Relaxed structures from a DFT study of Ru substituting for Al at the Σ5 (310)[001] symmetric tilt grain boundary in CsCl-type NiAl

They can include metastable forms and reference structures, such as a clean host or a free molecule. Learned potentials proposed many of the starting structures, and made any amorphous part.

A slab (Al83Ni84Ru, net moment 4.9 μB), relaxed in r2SCAN with the first 24 atoms held:
168
Lattice="8.5913 0 0 0 9.056 0 0 0 38.56" pbc="T T F"
Al 1.433 8.987 15.665
Al 4.297 8.987 15.665
Al 7.16 8.987 15.665
Al 1.433 2.622 16.239
Al 4.297 2.622 16.239
Al 7.16 2.622 16.239
Ni 0.001 7.125 16.329
Ni 2.865 7.125 16.329
Ni 5.728 7.125 16.329
Ni 0.001 0.925 17.533
Ni 2.865 0.925 17.533
Ni 5.728 0.925 17.533
Al 1.433 5.325 17.505
Al 4.297 5.325 17.505
Al 7.16 5.325 17.505
Ni 0.001 7.131 18.692
Ni 2.865 7.131 18.692
Ni 5.728 7.131 18.692
Al 1.433 2.632 18.786
Al 4.297 2.632 18.786
Al 7.16 2.632 18.786
Al 1.433 8.985 19.389
Al 4.297 8.985 19.389
Al 7.16 8.985 19.389
Ni 8.491 4.563 6.55
Al 1.434 8.879 6.484
Al 4.317 8.861 6.495
Al 7.143 8.861 6.495
Ni 2.968 4.563 6.551
Ni 5.729 4.564 6.664
Al 4.313 2.7 7.248
Al 7.146 2.7 7.248
Al 1.433 2.784 7.295
Ni 2.869 7.183 7.33
Ni 8.59 7.183 7.331
Ni 5.73 7.154 7.419
Ni 0.012 0.895 8.132
Ni 2.856 0.895 8.131
Ni 5.73 0.874 8.156
Ru 1.434 5.35 8.232
Al 4.261 5.393 8.339
Al 7.198 5.393 8.338
Al 1.434 8.025 9.137
Ni 2.903 3.478 9.216
Ni 5.73 3.522 9.203
Ni 8.555 3.478 9.216
Al 4.285 8.083 9.16
Al 7.175 8.083 9.16
Al 1.434 1.685 10.024
Al 4.3 1.694 10.03
Al 7.16 1.694 10.03
Ni 5.73 6.289 10.137
Ni 2.883 6.291 10.177
Ni 8.576 6.29 10.176
Al 1.434 4.45 10.927
Al 4.303 4.438 10.991
Al 7.156 4.438 10.991
Ni 0.012 8.956 10.986
Ni 2.856 8.955 10.986
Ni 5.73 8.965 10.988
Ni 0.009 2.604 11.85
Ni 2.859 2.603 11.85
Ni 5.73 2.598 11.852
Al 1.433 7.181 11.942
Al 4.298 7.18 11.936
Al 7.161 7.18 11.936
Al 1.433 0.803 12.779
Al 4.292 0.804 12.774
Al 7.166 0.804 12.774
Ni 0.009 5.346 12.792
Ni 2.858 5.346 12.792
Ni 5.729 5.356 12.802
Al 1.433 3.541 13.659
Al 4.298 3.54 13.666
Al 7.161 3.54 13.666
Ni 0 8.098 13.782
Ni 2.868 8.098 13.783
Ni 5.729 8.095 13.768
Ni 0.001 1.697 14.531
Ni 2.865 1.698 14.531
Ni 5.729 1.687 14.53
Al 1.433 6.259 14.604
Al 4.295 6.257 14.603
Al 7.163 6.258 14.603
Ni 0.003 4.485 15.501
Ni 2.864 4.485 15.501
Ni 5.729 4.488 15.509
Ni 0.001 4.506 19.498
Ni 2.866 4.506 19.498
Ni 5.729 4.507 19.499
Al 1.433 6.27 20.427
Al 4.297 6.27 20.427
Al 7.161 6.27 20.427
Ni 0.001 1.698 20.488
Ni 2.865 1.698 20.488
Ni 5.729 1.699 20.487
Al 1.434 3.562 21.345
Al 4.297 3.562 21.346
Al 7.161 3.562 21.346
Ni 0.002 8.09 21.275
Ni 2.865 8.09 21.275
Ni 5.729 8.09 21.274
Ni 0.002 5.37 22.234
Ni 2.866 5.371 22.234
Ni 5.73 5.371 22.236
Al 1.433 0.814 22.254
Al 4.298 0.814 22.254
Al 7.161 0.814 22.254
Ni 0.003 2.644 23.149
Ni 2.866 2.644 23.149
Ni 5.73 2.644 23.148
Al 1.434 7.18 23.13
Al 4.298 7.18 23.131
Al 7.162 7.18 23.13
Al 1.434 4.463 24.048
Al 4.298 4.463 24.048
Al 7.162 4.463 24.048
Ni 0.003 8.974 24.059
Ni 2.866 8.974 24.059
Ni 5.73 8.974 24.059
Al 1.435 1.742 24.945
Al 4.299 1.742 24.945
Al 7.162 1.742 24.945
Ni 0.003 6.264 24.961
Ni 2.867 6.264 24.961
Ni 5.731 6.264 24.961
Ni 0.003 3.555 25.85
Ni 2.866 3.555 25.85
Ni 5.731 3.555 25.85
Al 1.435 8.071 25.861
Al 4.299 8.071 25.861
Al 7.163 8.071 25.861
Ni 0.003 0.858 26.746
Ni 2.867 0.858 26.746
Ni 5.731 0.858 26.746
Al 1.435 5.347 26.796
Al 4.299 5.347 26.795
Al 7.163 5.347 26.795
Al 1.436 2.676 27.666
Al 4.3 2.676 27.666
Al 7.163 2.676 27.666
Ni 0.004 7.142 27.661
Ni 2.868 7.142 27.661
Ni 5.731 7.142 27.66
Al 1.436 8.982 28.519
Al 4.3 8.982 28.519
Al 7.163 8.982 28.519
Ni 0.004 4.466 28.675
Ni 2.868 4.466 28.675
Ni 5.731 4.466 28.675
Ni 0.004 1.723 29.398
Ni 2.868 1.723 29.398
Ni 5.731 1.723 29.398
Al 1.436 6.288 29.569
Al 4.3 6.288 29.569
Al 7.163 6.288 29.569
Ni 0.004 8.128 30.229
Ni 2.868 8.128 30.229
Ni 5.731 8.128 30.229
Al 1.436 3.506 30.441
Al 4.3 3.505 30.441
Al 7.163 3.506 30.441
Al 1.436 0.706 31.291
Al 4.3 0.706 31.291
Al 7.164 0.706 31.291
Ni 0.004 2.456 32.028
Ni 2.868 2.456 32.028
Ni 5.732 2.456 32.028

A slab (Al83Ni84Ru, net moment 3.3 μB), relaxed in r2SCAN with the first 24 atoms held:
168
Lattice="8.5913 0 0 0 9.056 0 0 0 38.56" pbc="T T F"
Al 1.433 8.987 15.665
Al 4.297 8.987 15.665
Al 7.16 8.987 15.665
Al 1.433 2.622 16.239
Al 4.297 2.622 16.239
Al 7.16 2.622 16.239
Ni 0.001 7.125 16.329
Ni 2.865 7.125 16.329
Ni 5.728 7.125 16.329
Ni 0.001 0.925 17.533
Ni 2.865 0.925 17.533
Ni 5.728 0.925 17.533
Al 1.433 5.325 17.505
Al 4.297 5.325 17.505
Al 7.16 5.325 17.505
Ni 0.001 7.131 18.692
Ni 2.865 7.131 18.692
Ni 5.728 7.131 18.692
Al 1.433 2.632 18.786
Al 4.297 2.632 18.786
Al 7.16 2.632 18.786
Al 1.433 8.985 19.389
Al 4.297 8.985 19.389
Al 7.16 8.985 19.389
Ru 1.434 0.018 6.39
Al 4.102 8.875 6.488
Al 7.357 8.873 6.488
Ni 5.729 4.509 6.633
Ni 0.028 4.497 6.652
Ni 2.84 4.497 6.651
Al 1.434 2.582 7.164
Al 4.287 2.67 7.263
Al 7.171 2.67 7.262
Ni 0.092 7.131 7.433
Ni 2.779 7.132 7.434
Ni 5.728 7.236 7.359
Ni 5.73 0.814 8.055
Ni 0.012 0.872 8.302
Ni 2.855 0.872 8.302
Al 1.434 5.328 8.343
Al 4.3 5.403 8.281
Al 7.158 5.404 8.28
Ni 2.87 3.493 9.186
Ni 5.729 3.519 9.178
Ni 8.589 3.493 9.185
Al 1.434 8.084 9.177
Al 4.304 8.07 9.163
Al 7.156 8.07 9.162
Al 4.326 1.698 10.033
Al 7.133 1.698 10.033
Al 1.434 1.728 10.09
Ni 2.874 6.267 10.131
Ni 5.729 6.282 10.132
Ni 8.585 6.267 10.13
Al 1.434 4.434 10.982
Al 4.301 4.437 10.967
Al 7.158 4.437 10.967
Ni 5.73 8.947 11.009
Ni 2.874 8.965 10.987
Ni 8.585 8.965 10.987
Ni 5.729 2.606 11.847
Ni 2.881 2.619 11.866
Ni 8.578 2.619 11.866
Al 1.434 7.18 11.922
Al 4.296 7.175 11.93
Al 7.163 7.175 11.93
Al 1.433 0.809 12.779
Al 4.297 0.806 12.781
Al 7.161 0.806 12.781
Ni -0.001 5.354 12.784
Ni 2.867 5.354 12.783
Ni 5.729 5.353 12.789
Al 1.433 3.545 13.668
Al 4.301 3.547 13.671
Al 7.157 3.547 13.67
Ni 0.002 8.096 13.77
Ni 2.865 8.096 13.77
Ni 5.729 8.094 13.776
Ni 0.001 1.694 14.539
Ni 2.865 1.694 14.539
Ni 5.729 1.692 14.534
Al 1.433 6.26 14.598
Al 4.296 6.258 14.601
Al 7.161 6.259 14.601
Ni 0.003 4.489 15.509
Ni 2.863 4.489 15.509
Ni 5.729 4.489 15.511
Ni 0.001 4.506 19.498
Ni 2.866 4.507 19.498
Ni 5.729 4.506 19.502
Al 1.433 6.27 20.427
Al 4.297 6.271 20.428
Al 7.161 6.271 20.427
Ni 0.001 1.698 20.486
Ni 2.865 1.698 20.486
Ni 5.729 1.699 20.489
Al 1.434 3.563 21.345
Al 4.297 3.563 21.346
Al 7.162 3.563 21.346
Ni 0.002 8.091 21.275
Ni 2.865 8.091 21.275
Ni 5.729 8.091 21.275
Ni 0.002 5.371 22.235
Ni 2.865 5.371 22.235
Ni 5.73 5.371 22.236
Al 1.433 0.814 22.254
Al 4.297 0.814 22.254
Al 7.161 0.814 22.254
Ni 0.003 2.645 23.15
Ni 2.866 2.645 23.149
Ni 5.73 2.644 23.149
Al 1.434 7.181 23.131
Al 4.298 7.181 23.131
Al 7.162 7.181 23.131
Al 1.434 4.463 24.049
Al 4.298 4.463 24.049
Al 7.162 4.463 24.049
Ni 0.003 8.975 24.059
Ni 2.866 8.975 24.059
Ni 5.73 8.975 24.059
Al 1.435 1.743 24.945
Al 4.299 1.743 24.945
Al 7.162 1.743 24.945
Ni 0.003 6.265 24.962
Ni 2.867 6.265 24.962
Ni 5.73 6.265 24.961
Ni 0.003 3.556 25.851
Ni 2.867 3.556 25.851
Ni 5.731 3.556 25.85
Al 1.435 8.072 25.861
Al 4.299 8.072 25.861
Al 7.163 8.072 25.861
Ni 0.003 0.859 26.746
Ni 2.867 0.859 26.746
Ni 5.731 0.859 26.746
Al 1.435 5.347 26.796
Al 4.299 5.347 26.796
Al 7.163 5.347 26.796
Al 1.436 2.677 27.666
Al 4.3 2.677 27.666
Al 7.163 2.677 27.666
Ni 0.004 7.143 27.661
Ni 2.868 7.143 27.661
Ni 5.731 7.143 27.661
Al 1.436 8.982 28.52
Al 4.3 8.982 28.52
Al 7.163 8.982 28.52
Ni 0.004 4.466 28.675
Ni 2.868 4.466 28.675
Ni 5.732 4.467 28.676
Ni 0.004 1.724 29.398
Ni 2.868 1.724 29.398
Ni 5.731 1.724 29.398
Al 1.436 6.288 29.569
Al 4.3 6.288 29.569
Al 7.163 6.288 29.569
Ni 0.004 8.128 30.229
Ni 2.868 8.128 30.229
Ni 5.731 8.128 30.229
Al 1.436 3.506 30.442
Al 4.3 3.506 30.442
Al 7.163 3.506 30.442
Al 1.436 0.706 31.291
Al 4.3 0.706 31.291
Al 7.164 0.706 31.291
Ni 0.004 2.457 32.029
Ni 2.868 2.457 32.029
Ni 5.732 2.457 32.029
